Relaxed structures from a DFT study of one added water molecule (whole or as two hydroxyls) in amorphous InGaZnO4 (cooled at 3 K/ps)

They can include metastable forms and reference structures, such as a clean host or a free molecule. Learned potentials proposed many of the starting structures, and made any amorphous part.

A periodic cell (Ga24H2In24O97Zn24), relaxed in r2SCAN:
171
Lattice="12.8775 0 0 0 12.8775 0 0 0 12.8775" pbc="T T T"
O 5.757 1.258 0.33
O 10.676 10.642 0.341
O 5.301 4.299 0.363
O 9.868 0.82 0.482
O 8.424 8.636 0.588
O 11.444 7.428 0.726
O 1.274 10.205 0.73
Zn 9.274 11.943 0.838
Zn 12.434 11.127 0.946
Zn 11.695 1.075 0.991
In 3.306 4.73 1.035
O 9.329 5.461 1.001
Ga 7.996 6.815 1.031
O 5.713 8.621 1.005
O 10.915 3.05 1.14
In 3.424 11.14 1.126
Zn 10.32 8.962 1.293
In 2.15 8.224 1.474
O 5.557 11.53 1.505
O 0.707 1.405 1.56
H 11.35 3.703 1.713
O 3.544 6.665 1.689
In 7.054 10.01 1.727
In 8.884 2.301 1.79
O 1.493 4.222 1.902
Ga 10.693 6.279 1.933
Ga 5.994 0.408 1.96
Zn 6.149 4.627 2.163
O 7.777 0.56 2.272
O 6.787 6.434 2.391
O 8.78 10.922 2.44
O 3.526 9.372 2.623
O 11.739 12.521 2.579
O 0.747 7.475 2.723
O 9.609 7.555 2.723
O 11.735 9.653 2.704
Ga 0.973 2.721 2.802
O 7.279 3.279 2.751
In 5.055 7.705 2.771
O 2.552 12.045 2.761
Zn 0.792 12.672 2.905
O 11.639 5.159 2.997
Zn 0.685 5.595 2.996
O 4.307 4.244 3.088
O 5.09 1.067 3.375
Ga 4.162 2.556 3.75
O 6.682 9.015 3.734
In 10.599 11.015 3.684
O 9.843 2.554 3.79
Ga 12.842 8.709 3.778
Zn 8.143 12.434 3.838
O 2.368 2.171 3.918
O 12.475 2.736 4.036
Zn 11.241 1.099 4.176
Ga 10.93 4.061 4.341
In 8.52 8.023 4.311
In 2.953 10.722 4.264
Zn 3.537 5.339 4.619
O 1.103 9.906 4.642
O 6.499 11.776 4.568
In 7.943 3.327 4.668
O 1.656 5.518 4.67
O 4.736 6.928 4.737
O 9.821 12.638 4.743
O 0.617 0.092 4.844
O 9.315 4.895 4.932
O 9.443 9.759 4.958
Ga 6.145 10.107 5.164
Ga 2.147 1.023 5.371
O 12.493 7.884 5.43
In 5.622 0.526 5.484
O 4.456 2.281 5.593
O 4.35 9.909 5.58
O 3.406 12.544 5.566
O 7.574 1.53 5.694
O 6.402 4.51 5.663
Ga 1.007 6.719 5.831
Ga 6.056 6.301 5.91
O 11.75 4.307 6.034
O 7.774 7.073 5.973
Zn 12.763 2.698 6.131
O 11.342 1.289 6.348
O 11.807 10.66 6.291
Zn 3.945 8.184 6.403
Ga 0.533 9.463 6.415
O 3.856 4.897 6.594
O 2.062 8.067 6.616
Ga 9.988 10.328 6.608
In 9.321 0.873 6.665
Ga 5.123 3.592 6.671
Zn 8.983 5.548 6.654
O 6.894 9.908 6.837
In 12.67 12.586 6.762
O 1.337 1.714 6.909
O 5.452 7.336 7.347
O 1.384 11.015 7.308
O 0.729 5.82 7.449
In 3.362 11.782 7.544
O 9.462 11.858 7.503
O 5.536 12.662 7.458
Ga 11.894 5.147 7.649
Zn 7.598 8.272 7.641
O 9.439 8.979 7.719
Zn 2.556 5.023 7.979
O 10.395 6.208 7.992
O 5.867 2.754 8.095
Ga 6.192 11.026 8.112
O 9.15 2.424 8.218
O 7.874 4.958 8.178
O 0.035 8.743 8.223
Zn 1.36 7.392 8.678
O 4.507 10.422 8.683
Ga 7.52 3.249 8.841
O 3.26 0.489 8.887
O 12.02 3.801 8.912
In 10.963 8.355 8.929
O 0.045 12.869 8.907
Zn 1.697 1.595 8.983
O 3.117 6.618 9.113
In 0.297 10.729 9.184
In 5.306 1.044 9.257
O 2.333 3.622 9.3
In 5.25 6.742 9.328
Ga 9.304 11.368 9.335
O 7.414 11.691 9.265
Ga 10.352 3.206 9.39
Ga 8.936 6.041 9.43
O 7.46 7.316 9.383
O 11.115 10.502 9.38
O 5.274 4.799 10.191
O 0.644 6.273 10.221
O 7.155 2.076 10.302
O 9.292 4.462 10.315
O 9.956 12.793 10.321
O 1.898 10.49 10.4
Ga 3.717 3.839 10.544
O 10.04 7.299 10.492
Zn 3.809 10.928 10.479
In 11.914 0.656 10.633
In 0.54 4.119 10.677
O 8.977 10.139 10.778
O 5.138 12.38 10.83
O 0.803 1.978 10.887
O 4.456 2.222 11.002
O 10.674 2.36 10.993
Zn 2.589 6.575 11.087
O 6.28 9.414 11.121
Zn 6.87 11.215 11.059
O 12.475 9.091 11.215
In 8.117 8.325 11.262
O 4.558 7.16 11.379
Zn 10.838 10.212 11.386
In 8.821 1.231 11.47
In 12.266 7.007 11.771
O 2.63 4.657 11.853
Ga 1.353 9.524 11.859
O 11.972 4.918 11.986
Zn 5.774 5.67 11.961
Ga 4.438 0.695 12.066
O 7.447 6.499 12.146
Zn 6.352 2.886 12.182
Ga 5.009 8.731 12.218
In 10.036 4.192 12.316
O 3.62 9.932 12.259
O 1.642 7.726 12.369
O 7.73 12.364 12.361
O 12.583 12.683 12.43
Zn 1.328 0.935 12.555
O 8.262 2.954 12.695
O 2.971 0.008 12.807
H 7 12.869 12.774

A periodic cell (Ga24H2In24O97Zn24), relaxed in HSE06:
171
Lattice="12.8775 0 0 0 12.8775 0 0 0 12.8775" pbc="T T T"
O 5.759 1.242 0.325
O 10.679 10.625 0.337
O 5.294 4.299 0.359
O 9.86 0.819 0.486
O 8.419 8.648 0.587
O 11.434 7.392 0.734
O 1.263 10.208 0.726
Zn 9.275 11.93 0.802
Zn 12.43 11.157 0.916
Zn 11.693 1.08 0.986
In 3.309 4.737 1.048
O 9.32 5.455 0.979
Ga 7.999 6.826 1.038
O 5.699 8.638 1.011
O 10.908 3.05 1.135
In 3.426 11.142 1.122
Zn 10.325 8.937 1.283
In 2.146 8.225 1.48
O 5.557 11.524 1.513
O 0.711 1.416 1.563
H 11.337 3.693 1.716
O 3.535 6.665 1.695
In 7.048 10.005 1.728
In 8.881 2.295 1.785
O 1.509 4.229 1.927
Ga 10.665 6.258 1.939
Ga 5.992 0.399 1.958
Zn 6.145 4.614 2.161
O 7.765 0.578 2.283
O 6.751 6.431 2.352
O 8.76 10.939 2.422
O 11.767 12.478 2.535
O 3.516 9.366 2.61
O 0.748 7.491 2.728
O 9.532 7.503 2.71
O 11.679 9.598 2.742
Ga 0.983 2.725 2.807
O 7.31 3.298 2.754
In 5.051 7.7 2.759
O 2.556 12.021 2.76
Zn 0.808 12.691 2.907
O 11.626 5.156 3.004
Zn 0.676 5.609 3.006
O 4.303 4.222 3.09
O 5.096 1.061 3.374
In 10.577 11.025 3.63
O 6.694 9.023 3.732
Ga 4.162 2.539 3.754
O 9.855 2.546 3.775
Ga 12.838 8.708 3.794
Zn 8.146 12.451 3.841
O 2.37 2.155 3.925
O 12.483 2.729 4.034
Zn 11.245 1.099 4.192
Ga 10.934 4.049 4.346
In 8.532 8.066 4.32
In 2.946 10.702 4.255
Zn 3.541 5.334 4.623
O 1.099 9.907 4.65
O 6.515 11.782 4.595
In 7.953 3.314 4.665
O 1.663 5.549 4.673
O 4.752 6.921 4.724
O 9.843 12.626 4.727
O 0.597 0.095 4.847
O 9.323 4.846 4.968
O 9.468 9.778 4.952
Ga 6.141 10.111 5.157
Ga 2.135 1.005 5.369
O 12.505 7.889 5.445
In 5.633 0.528 5.486
O 4.351 9.892 5.54
O 4.491 2.279 5.586
O 3.396 12.536 5.57
O 7.6 1.522 5.691
O 6.42 4.513 5.673
Ga 1.015 6.728 5.848
Ga 6.071 6.306 5.896
O 11.773 4.307 6.029
O 7.784 7.082 5.956
Zn 12.76 2.685 6.127
O 11.83 10.661 6.348
O 11.339 1.276 6.356
Zn 3.954 8.182 6.397
Ga 0.544 9.463 6.428
O 3.851 4.869 6.59
O 2.066 8.076 6.625
Ga 10.011 10.342 6.603
In 9.329 0.87 6.676
Ga 5.138 3.593 6.667
Zn 8.98 5.555 6.663
O 6.859 9.899 6.84
In 12.672 12.585 6.769
O 1.334 1.698 6.905
O 5.446 7.305 7.343
O 1.393 11.02 7.32
O 0.73 5.825 7.458
In 3.352 11.812 7.548
O 9.47 11.862 7.504
O 5.535 12.68 7.459
Ga 11.895 5.149 7.64
Zn 7.608 8.279 7.638
O 9.453 8.984 7.696
Zn 2.569 5.031 7.991
O 10.4 6.205 7.989
O 5.874 2.756 8.095
Ga 6.179 11.04 8.103
O 9.159 2.421 8.223
O 7.889 4.948 8.198
O 0.033 8.739 8.239
Zn 1.353 7.383 8.696
O 4.489 10.455 8.671
Ga 7.527 3.236 8.837
O 3.262 0.51 8.88
O 12.013 3.814 8.91
In 10.955 8.363 8.919
O 0.029 12.857 8.906
Zn 1.702 1.615 8.985
O 3.122 6.625 9.12
In 0.294 10.729 9.17
O 7.418 11.673 9.248
In 5.295 1.061 9.254
O 2.337 3.637 9.321
In 5.249 6.734 9.325
Ga 9.309 11.368 9.338
Ga 10.35 3.22 9.393
Ga 8.936 6.045 9.435
O 7.45 7.317 9.377
O 11.124 10.493 9.39
O 5.263 4.813 10.204
O 7.164 2.074 10.298
O 9.31 4.475 10.326
O 0.66 6.264 10.252
O 9.956 12.791 10.326
O 1.865 10.489 10.414
O 10.026 7.314 10.467
Zn 3.787 10.93 10.475
In 11.91 0.66 10.618
Ga 3.719 3.846 10.566
In 0.533 4.121 10.668
O 8.978 10.124 10.76
O 5.127 12.394 10.81
O 0.792 1.99 10.874
O 4.457 2.224 11
O 10.67 2.352 10.98
Zn 6.859 11.235 11.041
Zn 2.602 6.571 11.102
O 6.288 9.431 11.14
O 12.46 9.053 11.24
In 8.103 8.329 11.258
O 4.568 7.182 11.369
Zn 10.828 10.177 11.384
In 8.828 1.233 11.468
In 12.276 6.989 11.79
O 2.643 4.659 11.877
Ga 1.327 9.518 11.867
O 11.966 4.909 11.971
Zn 5.769 5.691 11.973
Ga 4.442 0.696 12.059
Zn 6.355 2.878 12.192
O 7.442 6.524 12.152
Ga 5.01 8.747 12.219
In 10.036 4.188 12.316
O 3.63 9.954 12.257
O 7.725 12.378 12.348
O 1.656 7.736 12.381
O 12.576 12.712 12.413
Zn 1.329 0.942 12.55
O 8.271 2.942 12.692
O 2.979 0.02 12.812
H 7.004 0.007 12.765

A periodic cell (Ga24H2In24O97Zn24), relaxed in r2SCAN:
171
Lattice="12.8775 0 0 0 12.8775 0 0 0 12.8775" pbc="T T T"
O 5.299 4.359 0.321
O 5.493 1.453 0.435
H 11.903 3.794 0.358
O 10.671 10.726 0.46
O 9.933 0.945 0.619
O 8.427 8.65 0.573
O 11.403 7.42 0.733
O 1.247 10.155 0.733
Zn 11.759 0.794 0.934
Zn 9.173 12.026 0.908
In 3.295 4.715 1.007
O 9.305 5.424 1.041
O 5.752 8.573 1.026
O 11.403 3.261 1.054
Ga 7.978 6.837 1.057
In 3.435 11.117 1.106
Zn 10.274 8.976 1.245
Zn 12.419 10.867 1.27
In 2.171 8.199 1.446
O 0.707 1.283 1.486
O 5.55 11.508 1.467
O 3.546 6.643 1.679
In 7.049 10.022 1.726
Ga 6.024 0.388 1.828
In 8.787 2.289 1.794
O 1.454 4.193 1.843
H 11.504 3.828 1.852
Ga 10.661 6.29 1.954
Zn 6.116 4.641 2.132
O 7.78 0.516 2.269
O 6.787 6.423 2.419
O 8.771 10.886 2.507
O 3.53 9.341 2.632
O 11.802 12.414 2.643
Ga 0.97 2.648 2.697
O 7.195 3.255 2.746
O 0.748 7.451 2.693
O 9.533 7.543 2.704
O 2.592 12.004 2.748
In 5.047 7.693 2.788
O 11.707 9.586 2.76
Zn 0.856 12.669 2.937
O 4.286 4.221 3.047
O 11.625 5.17 3.002
Zn 0.701 5.565 2.989
O 5.178 1.011 3.344
Ga 4.217 2.494 3.633
O 9.849 2.587 3.643
O 2.408 2.114 3.773
Ga 0.006 8.664 3.798
O 6.657 9.004 3.775
In 10.572 10.97 3.757
O 12.475 2.698 3.946
Zn 8.107 12.407 3.86
Zn 11.196 1.108 4.11
Ga 10.901 4.062 4.326
In 8.491 8.018 4.327
In 2.977 10.702 4.271
In 7.887 3.303 4.647
Zn 3.522 5.295 4.603
O 6.51 11.724 4.634
O 1.636 5.507 4.675
O 4.706 6.905 4.743
O 1.123 9.877 4.653
O 9.809 12.657 4.725
O 0.747 0.116 4.853
O 9.269 4.837 4.917
O 9.444 9.716 5.038
Ga 6.15 10.068 5.243
Ga 2.277 1.089 5.344
O 12.475 7.875 5.441
In 5.631 0.504 5.477
O 4.424 2.259 5.521
O 3.483 12.545 5.535
O 6.347 4.499 5.628
O 7.59 1.502 5.657
O 4.338 9.905 5.653
Ga 6.035 6.297 5.93
Ga 0.961 6.683 5.853
Zn 12.827 2.72 6.003
O 11.781 4.312 5.963
O 7.756 7.075 6
O 11.83 10.701 6.238
O 11.349 1.322 6.271
Zn 3.887 8.143 6.394
Ga 0.524 9.45 6.445
Ga 5.064 3.569 6.635
O 3.798 4.869 6.582
Zn 8.86 5.444 6.642
O 2.01 8.038 6.642
In 9.332 0.867 6.671
Ga 10.054 10.298 6.666
In 12.698 12.626 6.675
O 1.456 1.89 6.801
O 6.918 9.874 6.914
O 1.452 11.046 7.233
O 5.383 7.313 7.339
O 0.649 5.817 7.478
In 3.462 11.74 7.493
O 9.457 11.841 7.525
O 5.608 12.627 7.489
Ga 11.813 5.107 7.616
Zn 7.769 8.298 7.664
O 9.622 8.972 7.829
O 10.245 6.008 7.921
Zn 2.505 5.042 7.967
O 5.809 2.73 8.058
O 9.067 2.454 8.178
O 7.681 4.998 8.164
Ga 6.233 10.992 8.211
O 0.028 8.869 8.298
Zn 1.251 7.402 8.708
O 0.146 0.202 8.771
O 3.244 0.468 8.811
Zn 1.715 1.64 8.849
O 4.527 10.419 8.752
Ga 7.427 3.294 8.859
O 11.941 3.776 8.908
O 3.048 6.621 9.125
In 0.49 10.929 9.114
In 5.251 1.057 9.253
O 2.285 3.627 9.281
Ga 8.94 6.08 9.346
In 5.226 6.731 9.291
Ga 10.254 3.211 9.377
O 7.504 7.377 9.388
In 10.992 8.763 9.379
Ga 9.309 11.414 9.372
O 7.438 11.578 9.413
O 11.367 10.915 9.485
O 9.126 4.464 10.238
O 5.244 4.803 10.175
O 9.9 0.008 10.299
O 7.081 2.119 10.327
O 0.563 6.251 10.253
In 11.867 0.763 10.482
Ga 3.673 3.862 10.527
O 10.111 7.18 10.517
O 1.897 10.487 10.473
Zn 3.807 10.928 10.536
In 0.491 4.117 10.621
O 9.403 9.922 10.582
O 5.097 12.431 10.849
O 0.737 2.012 10.902
O 4.354 2.222 10.959
O 10.552 2.412 11.013
Zn 2.582 6.602 11.081
O 6.425 9.52 11.245
O 4.614 7.213 11.326
In 8.195 8.361 11.267
O 12.34 9.068 11.251
Zn 6.79 11.402 11.269
Zn 11.075 10.745 11.498
In 8.727 1.189 11.551
O 2.606 4.691 11.835
In 12.135 6.951 11.753
Ga 1.222 9.492 11.849
Zn 5.807 5.709 11.919
O 11.869 4.829 12.002
Ga 4.364 0.735 12.083
O 7.507 6.493 12.149
Zn 6.273 2.882 12.163
In 9.798 4.305 12.212
Ga 5.096 8.751 12.218
O 12.478 12.576 12.196
O 1.617 7.727 12.345
O 3.684 9.91 12.279
Zn 1.259 0.811 12.43
O 7.821 12.401 12.449
O 8.205 2.972 12.731
O 2.905 12.794 12.717

A periodic cell (Ga24H2In24O97Zn24), relaxed in HSE06:
171
Lattice="12.8775 0 0 0 12.8775 0 0 0 12.8775" pbc="T T T"
O 5.293 4.361 0.32
O 5.5 1.441 0.432
H 11.907 3.808 0.353
O 10.667 10.71 0.454
O 9.93 0.949 0.632
O 8.421 8.641 0.571
O 11.397 7.394 0.726
O 1.247 10.15 0.728
Zn 11.761 0.79 0.941
Zn 9.172 12.024 0.886
O 11.414 3.278 1.048
In 3.299 4.724 1.019
O 9.295 5.436 1.013
Ga 7.961 6.835 1.035
O 5.743 8.582 1.024
In 3.436 11.121 1.1
Zn 10.274 8.953 1.233
Zn 12.416 10.856 1.264
In 2.169 8.198 1.447
O 0.713 1.301 1.502
O 5.548 11.502 1.48
O 3.54 6.642 1.69
In 7.04 10.013 1.722
Ga 6.014 0.382 1.832
In 8.779 2.272 1.8
H 11.508 3.839 1.846
O 1.473 4.203 1.871
Ga 10.639 6.282 1.953
Zn 6.112 4.628 2.135
O 7.765 0.52 2.273
O 6.764 6.421 2.381
O 8.749 10.892 2.489
O 3.527 9.332 2.618
O 11.815 12.401 2.626
Ga 0.978 2.66 2.71
O 0.746 7.473 2.693
O 9.529 7.533 2.72
O 2.589 11.976 2.747
O 7.219 3.267 2.755
In 5.045 7.689 2.776
O 11.702 9.588 2.768
Zn 0.868 12.69 2.943
O 11.611 5.166 2.996
Zn 0.689 5.586 2.995
O 4.283 4.203 3.053
O 5.175 1.01 3.347
Ga 4.212 2.485 3.649
O 9.857 2.58 3.63
In 10.546 10.98 3.702
O 2.407 2.106 3.795
Ga 0.007 8.679 3.807
O 6.672 9.01 3.771
O 12.478 2.698 3.948
Zn 8.101 12.418 3.861
Zn 11.197 1.103 4.115
Ga 10.905 4.052 4.324
In 8.506 8.057 4.329
In 2.977 10.683 4.259
In 7.892 3.294 4.65
Zn 3.522 5.297 4.609
O 1.639 5.543 4.674
O 4.723 6.9 4.73
O 1.131 9.879 4.665
O 6.519 11.732 4.66
O 9.816 12.642 4.713
O 0.729 0.113 4.862
O 9.275 4.795 4.941
O 9.477 9.733 5.029
Ga 6.146 10.07 5.233
Ga 2.259 1.069 5.349
O 12.485 7.889 5.446
In 5.633 0.505 5.482
O 4.459 2.26 5.523
O 3.476 12.542 5.545
O 6.366 4.506 5.646
O 4.341 9.887 5.609
O 7.608 1.499 5.656
Ga 6.049 6.305 5.917
Ga 0.965 6.699 5.863
Zn 12.814 2.702 6.001
O 11.787 4.306 5.961
O 7.764 7.087 5.98
O 11.343 1.301 6.273
O 11.859 10.708 6.292
Zn 3.893 8.145 6.387
Ga 0.537 9.455 6.458
Ga 5.08 3.573 6.637
O 3.791 4.844 6.581
Zn 8.862 5.455 6.643
O 2.014 8.045 6.648
In 9.336 0.862 6.669
Ga 10.08 10.317 6.657
In 12.702 12.628 6.69
O 1.44 1.862 6.807
O 6.888 9.867 6.913
O 5.375 7.283 7.339
O 1.46 11.052 7.258
O 0.644 5.822 7.478
In 3.445 11.777 7.505
O 9.468 11.849 7.524
O 5.599 12.647 7.491
Ga 11.812 5.107 7.606
Zn 7.784 8.31 7.66
O 9.634 8.985 7.805
O 10.251 6.012 7.919
Zn 2.508 5.042 7.975
O 5.817 2.731 8.062
O 9.08 2.432 8.188
O 7.712 4.974 8.18
Ga 6.219 11.008 8.196
O 0.03 8.864 8.308
Zn 1.238 7.389 8.722
O 4.511 10.452 8.736
O 0.128 0.185 8.785
O 3.243 0.494 8.813
Zn 1.698 1.643 8.867
Ga 7.443 3.271 8.851
O 11.936 3.784 8.903
O 3.039 6.622 9.133
In 0.48 10.916 9.115
In 5.239 1.075 9.252
O 2.279 3.639 9.301
Ga 8.947 6.071 9.347
In 5.205 6.728 9.287
Ga 10.259 3.211 9.379
O 7.519 7.371 9.374
In 10.986 8.76 9.355
Ga 9.308 11.411 9.366
O 7.441 11.567 9.39
O 11.367 10.892 9.491
O 5.219 4.821 10.176
O 7.095 2.121 10.329
O 9.16 4.47 10.252
O 0.56 6.243 10.281
O 9.912 12.849 10.335
In 11.868 0.748 10.498
Ga 3.666 3.866 10.544
O 10.127 7.185 10.498
O 1.871 10.494 10.487
Zn 3.788 10.939 10.528
In 0.476 4.116 10.611
O 9.388 9.901 10.556
O 5.092 12.449 10.831
O 0.728 2.02 10.894
O 4.362 2.23 10.96
O 10.55 2.386 10.996
Zn 2.578 6.594 11.093
Zn 6.785 11.419 11.243
O 4.624 7.238 11.307
In 8.18 8.358 11.254
O 12.331 9.045 11.255
O 6.438 9.531 11.258
In 8.736 1.183 11.549
Zn 11.039 10.704 11.488
In 12.085 6.937 11.732
O 2.619 4.693 11.859
Zn 5.786 5.721 11.92
Ga 1.202 9.485 11.852
O 11.855 4.817 11.984
Ga 4.371 0.74 12.077
O 7.488 6.51 12.132
Zn 6.283 2.876 12.175
In 9.804 4.281 12.219
Ga 5.099 8.768 12.212
O 12.487 12.602 12.214
O 1.655 7.75 12.349
O 3.711 9.947 12.273
Zn 1.264 0.824 12.442
O 7.824 12.406 12.431
O 8.222 2.958 12.737
O 2.917 12.814 12.73
